Relaxed structures from a DFT study of the reaction Si2H6(g) → SiH3* + SiH3* (dissociative adsorption) at the two atoms of one dimer (bare Si and bare Si) on otherwise H-covered Si0.5Ge0.5(001)-2×1

They can include metastable forms and reference structures, such as a clean host or a free molecule. Learned potentials proposed many of the starting structures, and made any amorphous part.

A slab (Ge55H52Si59), relaxed in r2SCAN+rVV10 with the first 64 atoms held:
166
Lattice="15.6879 0 0 0 15.6879 0 0 0 27.5" pbc="T T F"
H 1.961 0.828 6.032
H 5.883 0.79 6
H 9.805 0.828 6.032
H 13.727 0.79 6
H 1.961 3.094 6.032
H 5.883 3.132 6
H 9.805 3.094 6.032
H 13.727 3.132 6
H 1.961 4.75 6.032
H 5.883 4.75 6.032
H 9.805 4.712 6
H 13.727 4.712 6
H 1.961 7.016 6.032
H 5.883 7.016 6.032
H 9.805 7.054 6
H 13.727 7.054 6
H 1.961 8.634 6
H 5.883 8.634 6
H 9.805 8.634 6
H 13.727 8.672 6.032
H 13.727 10.938 6.032
H 1.961 10.976 6
H 5.883 10.976 6
H 9.805 10.976 6
H 1.961 12.594 6.032
H 5.883 12.594 6.032
H 9.805 12.556 6
H 13.727 12.594 6.032
H 1.961 14.86 6.032
H 5.883 14.86 6.032
H 9.805 14.898 6
H 13.727 14.86 6.032
Si 1.961 1.961 7
Ge 5.883 1.961 7
Si 9.805 1.961 7
Ge 13.727 1.961 7
Si 1.961 5.883 7
Si 5.883 5.883 7
Ge 9.805 5.883 7
Ge 13.727 5.883 7
Ge 1.961 9.805 7
Ge 5.883 9.805 7
Ge 9.805 9.805 7
Si 13.727 9.805 7
Si 1.961 13.727 7
Si 5.883 13.727 7
Ge 9.805 13.727 7
Si 13.727 13.727 7
Si 0 1.961 8.387
Ge 3.922 1.961 8.387
Si 7.844 1.961 8.387
Ge 11.766 1.961 8.387
Ge 0 5.883 8.387
Si 3.922 5.883 8.387
Ge 7.844 5.883 8.387
Ge 11.766 5.883 8.387
Ge 0 9.805 8.387
Si 3.922 9.805 8.387
Si 7.844 9.805 8.387
Si 11.766 9.805 8.387
Ge 0 13.727 8.387
Ge 3.922 13.727 8.387
Si 7.844 13.727 8.387
Si 11.766 13.727 8.387
Si 7.842 0.002 9.729
Si 3.942 3.948 9.733
Si 7.847 11.765 9.722
Si 11.779 11.768 9.719
Ge 3.924 0 9.813
Si 15.655 0.029 9.754
Ge 7.806 3.895 9.775
Si 11.813 3.921 9.773
Ge 15.622 3.893 9.787
Ge 3.922 7.847 9.759
Si 15.681 7.846 9.763
Ge 7.845 7.871 9.788
Ge 11.793 7.875 9.786
Ge 3.931 11.734 9.781
Si 15.669 11.762 9.767
Ge 11.798 15.657 9.802
Si 9.812 11.781 11.01
Si 1.909 0.018 11.07
Ge 1.984 3.899 11.07
Ge 9.829 3.891 11.08
Si 1.931 7.871 11.06
Si 9.819 7.887 11.101
Si 1.927 11.739 11.061
Si 9.773 15.675 11.069
Si 13.767 -0.001 11.218
Ge 5.837 3.922 11.24
Si 13.689 3.899 11.237
Ge 13.776 7.863 11.24
Ge 5.929 11.759 11.22
Ge 13.717 11.767 11.204
Ge 5.926 15.683 11.234
Ge 5.879 7.854 11.255
Si 9.788 13.714 12.347
Si 1.964 1.934 12.404
Si 9.8 1.917 12.394
Ge 1.944 5.913 12.407
Ge 9.854 5.911 12.425
Si 1.943 9.805 12.377
Si 9.844 9.854 12.353
Ge 1.941 13.719 12.378
Si 13.717 1.944 12.592
Si 13.762 13.749 12.608
Ge 5.846 1.957 12.714
Ge 5.876 5.891 12.718
Ge 13.737 5.86 12.687
Ge 5.89 9.81 12.726
Si 13.746 9.817 12.658
Ge 5.905 13.714 12.712
Ge 11.677 13.727 13.834
Si 3.746 1.936 13.928
Ge 0.075 1.983 13.882
Ge 11.674 1.971 13.883
Si 0.116 5.895 13.94
Ge 11.67 9.709 13.915
Si 0.11 9.804 13.866
Si 3.749 9.798 13.903
Si 8.039 9.86 13.879
Si 0.08 13.69 13.892
Si 3.783 13.714 13.915
Si 8.021 13.699 13.911
Ge 7.982 1.928 13.956
Ge 3.784 5.914 14.011
Ge 7.975 5.892 14.019
Ge 11.673 5.978 14.039
Si 8.942 7.916 14.865
Si 0.672 3.943 15.14
Si 0.69 7.872 15.108
Si 0.674 11.745 15.091
Ge 11.084 11.747 15.132
Ge 3.125 11.759 15.139
Si 8.642 11.77 15.121
Si 8.605 15.623 15.148
Ge 0.67 15.65 15.149
Ge 3.11 3.878 15.195
Ge 8.692 3.893 15.244
Si 11.126 3.928 15.155
Si 3.098 7.907 15.157
Ge 3.167 15.66 15.168
Ge 11.045 15.673 15.159
Si 11.231 7.894 15.492
H 6.091 9.081 16.248
H 11.661 3.833 16.546
H 0.124 3.912 16.528
H 5.722 5.476 16.549
H 0.154 7.91 16.502
H 0.137 11.728 16.484
H 8.077 11.739 16.505
H 8.069 15.597 16.541
H 3.628 3.826 16.642
H 3.58 7.972 16.572
H 8.246 8.023 16.586
H 3.656 11.737 16.583
H 11.622 11.809 16.572
H 11.615 15.64 16.586
H 0.118 15.665 16.584
H 3.7 15.664 16.609
H 8.154 3.876 16.685
Si 6.877 8.314 17.243
Si 5.977 6.23 17.799
H 7.226 9.174 18.4
H 4.711 6.428 18.546
H 6.954 5.505 18.647

A slab (Ge55H52Si59), relaxed in r2SCAN+rVV10 with the first 64 atoms held:
166
Lattice="15.6879 0 0 0 15.6879 0 0 0 27.5" pbc="T T F"
H 1.961 0.828 6.032
H 5.883 0.79 6
H 9.805 0.828 6.032
H 13.727 0.79 6
H 1.961 3.094 6.032
H 5.883 3.132 6
H 9.805 3.094 6.032
H 13.727 3.132 6
H 1.961 4.75 6.032
H 5.883 4.75 6.032
H 9.805 4.712 6
H 13.727 4.712 6
H 1.961 7.016 6.032
H 5.883 7.016 6.032
H 9.805 7.054 6
H 13.727 7.054 6
H 1.961 8.634 6
H 5.883 8.634 6
H 9.805 8.634 6
H 13.727 8.672 6.032
H 13.727 10.938 6.032
H 1.961 10.976 6
H 5.883 10.976 6
H 9.805 10.976 6
H 1.961 12.594 6.032
H 5.883 12.594 6.032
H 9.805 12.556 6
H 13.727 12.594 6.032
H 1.961 14.86 6.032
H 5.883 14.86 6.032
H 9.805 14.898 6
H 13.727 14.86 6.032
Si 1.961 1.961 7
Ge 5.883 1.961 7
Si 9.805 1.961 7
Ge 13.727 1.961 7
Si 1.961 5.883 7
Si 5.883 5.883 7
Ge 9.805 5.883 7
Ge 13.727 5.883 7
Ge 1.961 9.805 7
Ge 5.883 9.805 7
Ge 9.805 9.805 7
Si 13.727 9.805 7
Si 1.961 13.727 7
Si 5.883 13.727 7
Ge 9.805 13.727 7
Si 13.727 13.727 7
Si 0 1.961 8.387
Ge 3.922 1.961 8.387
Si 7.844 1.961 8.387
Ge 11.766 1.961 8.387
Ge 0 5.883 8.387
Si 3.922 5.883 8.387
Ge 7.844 5.883 8.387
Ge 11.766 5.883 8.387
Ge 0 9.805 8.387
Si 3.922 9.805 8.387
Si 7.844 9.805 8.387
Si 11.766 9.805 8.387
Ge 0 13.727 8.387
Ge 3.922 13.727 8.387
Si 7.844 13.727 8.387
Si 11.766 13.727 8.387
Si 7.842 0.001 9.727
Si 3.942 3.948 9.732
Si 7.847 11.764 9.722
Si 11.777 11.766 9.721
Ge 3.923 0 9.812
Si 15.656 0.029 9.754
Ge 7.808 3.895 9.774
Si 11.817 3.92 9.773
Ge 15.624 3.893 9.786
Ge 3.922 7.847 9.759
Si 15.679 7.846 9.764
Ge 7.846 7.871 9.788
Ge 11.792 7.876 9.789
Ge 3.929 11.734 9.78
Si 15.668 11.762 9.766
Ge 11.8 15.657 9.801
Si 9.809 11.774 11.015
Si 1.91 0.02 11.07
Ge 1.986 3.9 11.071
Ge 9.832 3.888 11.077
Si 1.93 7.873 11.059
Si 9.818 7.885 11.106
Si 1.926 11.74 11.06
Si 9.775 15.672 11.063
Si 13.769 -0.001 11.219
Ge 5.837 3.921 11.237
Si 13.693 3.899 11.237
Ge 13.775 7.863 11.243
Ge 5.928 11.759 11.218
Ge 13.718 11.767 11.205
Ge 5.926 15.684 11.231
Ge 5.88 7.856 11.255
Si 9.79 13.713 12.342
Si 1.967 1.936 12.405
Si 9.799 1.913 12.39
Ge 1.946 5.916 12.406
Ge 9.86 5.905 12.424
Si 1.941 9.806 12.377
Si 9.833 9.849 12.368
Ge 1.94 13.721 12.377
Si 13.722 1.945 12.592
Si 13.763 13.749 12.609
Ge 5.845 1.957 12.711
Ge 5.874 5.89 12.712
Ge 13.744 5.858 12.69
Ge 5.884 9.813 12.726
Si 13.747 9.818 12.661
Ge 5.902 13.716 12.707
Ge 11.676 13.727 13.834
Si 3.75 1.94 13.929
Ge 0.08 1.988 13.885
Ge 11.674 1.966 13.875
Si 0.124 5.898 13.946
Ge 11.671 9.715 13.918
Si 0.112 9.804 13.87
Si 3.745 9.8 13.901
Si 8.022 9.863 13.899
Si 0.081 13.692 13.892
Si 3.783 13.716 13.913
Si 8.02 13.704 13.899
Ge 7.982 1.925 13.952
Ge 3.786 5.92 14.006
Ge 7.976 5.874 14.005
Ge 11.679 5.968 14.04
Si 8.903 7.905 14.879
Si 0.685 3.947 15.145
Si 0.704 7.875 15.114
Si 0.675 11.748 15.091
Ge 3.125 11.761 15.137
Si 8.633 11.785 15.121
Ge 11.077 11.751 15.135
Si 8.604 15.622 15.144
Ge 0.673 15.652 15.149
Ge 3.127 3.886 15.196
Ge 8.688 3.884 15.247
Si 11.125 3.916 15.153
Si 3.115 7.91 15.164
Ge 3.169 15.662 15.167
Ge 11.044 15.673 15.156
Si 11.211 7.89 15.467
H 8.053 7.887 16.439
H 11.675 3.8 16.536
H 0.135 3.914 16.532
H 0.161 7.912 16.505
H 0.137 11.732 16.484
H 8.065 11.788 16.503
H 8.066 15.593 16.536
H 3.659 3.845 16.638
H 3.618 7.972 16.569
H 3.656 11.742 16.58
H 11.613 11.813 16.576
H 11.614 15.642 16.583
H 0.121 15.665 16.584
H 3.702 15.663 16.608
H 8.136 3.872 16.683
H 9.289 9.693 17.526
H 10.197 5.615 17.617
Si 8.672 8.377 17.793
Si 10.051 6.685 18.63
H 7.403 8.577 18.551
H 11.359 7.238 19.039
H 9.363 6.12 19.824

A slab (Ge55H52Si59), relaxed in r2SCAN+rVV10 with the first 64 atoms held:
166
Lattice="15.6879 0 0 0 15.6879 0 0 0 27.5" pbc="T T F"
H 1.961 0.828 6.032
H 5.883 0.79 6
H 9.805 0.828 6.032
H 13.727 0.79 6
H 1.961 3.094 6.032
H 5.883 3.132 6
H 9.805 3.094 6.032
H 13.727 3.132 6
H 1.961 4.75 6.032
H 5.883 4.75 6.032
H 9.805 4.712 6
H 13.727 4.712 6
H 1.961 7.016 6.032
H 5.883 7.016 6.032
H 9.805 7.054 6
H 13.727 7.054 6
H 1.961 8.634 6
H 5.883 8.634 6
H 9.805 8.634 6
H 13.727 8.672 6.032
H 13.727 10.938 6.032
H 1.961 10.976 6
H 5.883 10.976 6
H 9.805 10.976 6
H 1.961 12.594 6.032
H 5.883 12.594 6.032
H 9.805 12.556 6
H 13.727 12.594 6.032
H 1.961 14.86 6.032
H 5.883 14.86 6.032
H 9.805 14.898 6
H 13.727 14.86 6.032
Si 1.961 1.961 7
Ge 5.883 1.961 7
Si 9.805 1.961 7
Ge 13.727 1.961 7
Si 1.961 5.883 7
Si 5.883 5.883 7
Ge 9.805 5.883 7
Ge 13.727 5.883 7
Ge 1.961 9.805 7
Ge 5.883 9.805 7
Ge 9.805 9.805 7
Si 13.727 9.805 7
Si 1.961 13.727 7
Si 5.883 13.727 7
Ge 9.805 13.727 7
Si 13.727 13.727 7
Si 0 1.961 8.387
Ge 3.922 1.961 8.387
Si 7.844 1.961 8.387
Ge 11.766 1.961 8.387
Ge 0 5.883 8.387
Si 3.922 5.883 8.387
Ge 7.844 5.883 8.387
Ge 11.766 5.883 8.387
Ge 0 9.805 8.387
Si 3.922 9.805 8.387
Si 7.844 9.805 8.387
Si 11.766 9.805 8.387
Ge 0 13.727 8.387
Ge 3.922 13.727 8.387
Si 7.844 13.727 8.387
Si 11.766 13.727 8.387
Si 7.843 0.002 9.729
Si 3.942 3.948 9.732
Si 7.847 11.765 9.722
Si 11.777 11.767 9.721
Ge 3.923 0 9.813
Si 15.655 0.029 9.755
Ge 7.807 3.894 9.773
Si 11.818 3.92 9.772
Ge 15.623 3.893 9.787
Ge 3.921 7.848 9.758
Si 15.68 7.846 9.763
Ge 7.846 7.872 9.787
Ge 11.794 7.876 9.787
Ge 3.929 11.734 9.78
Si 15.667 11.762 9.767
Ge 11.799 15.657 9.803
Si 9.809 11.777 11.014
Si 1.909 0.02 11.071
Ge 1.985 3.9 11.07
Ge 9.833 3.884 11.075
Si 1.93 7.873 11.059
Si 9.819 7.885 11.102
Si 1.926 11.74 11.06
Si 9.774 15.673 11.07
Si 13.767 0.001 11.221
Ge 5.836 3.92 11.236
Si 13.692 3.9 11.239
Ge 13.776 7.863 11.242
Ge 5.928 11.76 11.218
Ge 13.717 11.766 11.206
Ge 5.927 15.683 11.233
Ge 5.879 7.857 11.252
Si 9.788 13.712 12.348
Si 1.967 1.936 12.406
Si 9.801 1.916 12.396
Ge 1.946 5.915 12.406
Ge 9.862 5.903 12.415
Si 1.941 9.807 12.376
Si 9.838 9.849 12.362
Ge 1.94 13.721 12.377
Si 13.719 1.947 12.597
Si 13.762 13.749 12.61
Ge 5.846 1.957 12.712
Ge 5.875 5.89 12.707
Ge 13.741 5.86 12.692
Ge 5.885 9.812 12.723
Si 13.745 9.816 12.662
Ge 5.904 13.715 12.711
Ge 11.676 13.726 13.836
Si 3.75 1.94 13.93
Ge 0.08 1.988 13.886
Ge 11.673 1.972 13.888
Si 0.122 5.897 13.946
Ge 11.668 9.706 13.92
Si 0.111 9.804 13.869
Si 3.747 9.801 13.9
Si 8.027 9.861 13.889
Si 0.08 13.692 13.893
Si 3.783 13.716 13.914
Si 8.02 13.699 13.911
Ge 7.981 1.927 13.957
Ge 3.789 5.919 14.004
Ge 7.978 5.879 13.992
Ge 11.672 5.977 14.039
Si 8.922 7.903 14.856
Si 0.686 3.948 15.146
Si 0.702 7.875 15.113
Si 0.674 11.747 15.092
Ge 11.082 11.746 15.134
Ge 3.125 11.761 15.138
Si 8.639 11.773 15.125
Si 8.604 15.622 15.148
Ge 0.672 15.652 15.15
Ge 3.127 3.886 15.196
Ge 8.683 3.895 15.243
Si 11.119 3.93 15.158
Si 3.112 7.91 15.158
Ge 3.169 15.662 15.167
Ge 11.044 15.672 15.16
Si 11.212 7.89 15.489
H 7.893 7.999 16.358
H 11.653 3.837 16.55
H 0.137 3.916 16.533
H 0.164 7.912 16.505
H 0.137 11.731 16.485
H 8.076 11.751 16.51
H 8.067 15.596 16.541
H 3.661 3.847 16.638
H 3.611 7.973 16.566
H 3.655 11.739 16.581
H 11.617 11.807 16.576
H 11.612 15.638 16.588
H 0.121 15.665 16.585
H 3.703 15.663 16.609
H 8.13 3.895 16.68
Si 8.259 8.014 17.86
H 9.027 6.773 18.1
H 9.082 9.225 18.068
H 5.421 9.272 18.422
H 5.405 6.842 18.502
Si 6.15 8.066 18.881
H 6.324 8.113 20.354
